Ba3SiI2 (Immm)

This crystal was built from Ba3SiCl2 (Immm; itself a constructed crystal) by replacing Cl by I.

We optimised the atoms and lattice with plane-wave r2SCAN in VASP, keeping the symmetry. We then ran WC (GPAW) on the result. For comparison we relaxed it with PBEsol (VASP) and the machine-learned potential PET-MAD-S 1.6.

Computing times, on virtual CPUs of a shared Intel Xeon server
Method | k-points | One run
r2SCAN (VASP) | 8×8×8 | not given
r2SCAN (GPAW) | 8×8×8 | 22 min on 8 CPUs
PBEsol (VASP) | 8×8×8 | not given
WC (GPAW) | 8×8×8 | 10 min on 4 CPUs
r2SCAN+D3(BJ) (VASP) | 8×8×8 | not given
HSE06 (VASP) | 8×8×8 | not given
PET-MAD-S 1.6 | n/a | under 1 s on 1 CPU
One run is the wall time to compute the 6-atom cell from scratch, at fixed geometry with those k-points, plus any analysis of its bands, orbitals and charges, which differs between methods. HSE06 (VASP) takes its exact exchange from every second k-point along each axis.

The formation energy's elemental references include the I2 molecule. The density of states is a broadened average over interpolated bands, and can be 20% or more from the value at the Fermi level itself.

The crystal is orthorhombic (Immm). Its primitive cell in extended XYZ format, in Å:
6
Lattice="-4.9257 0 0 0 6.9187 0 2.4629 -3.4593 -7.754" pbc="T T T"
Si 0 3.459 0
I 0 3.459 -5.021
I -2.463 0 -2.733
Ba 0 0 0
Ba -2.463 3.459 -2.133
Ba 0 0 -5.621

Property | r2SCAN | PBEsol | PET-MAD-S 1.6 | WC
Formation energy (eV/atom) | −1.398 | −1.230 | −1.423 | n/a
Volume per atom (Å³) | 44.04 | 41.20 | 43.86 | n/a
Bulk modulus (GPa) | n/a | n/a | 20 | n/a
Density of states at E_F (states/eV per atom) | 0.14 | 0.36 | n/a | 0.25

It has no band gap in r2SCAN, and the states at the Fermi level are mainly Si p and Ba d.

At 0 K, PET-MAD-S 1.6 finds no imaginary vibration in a supercell of 48 atoms.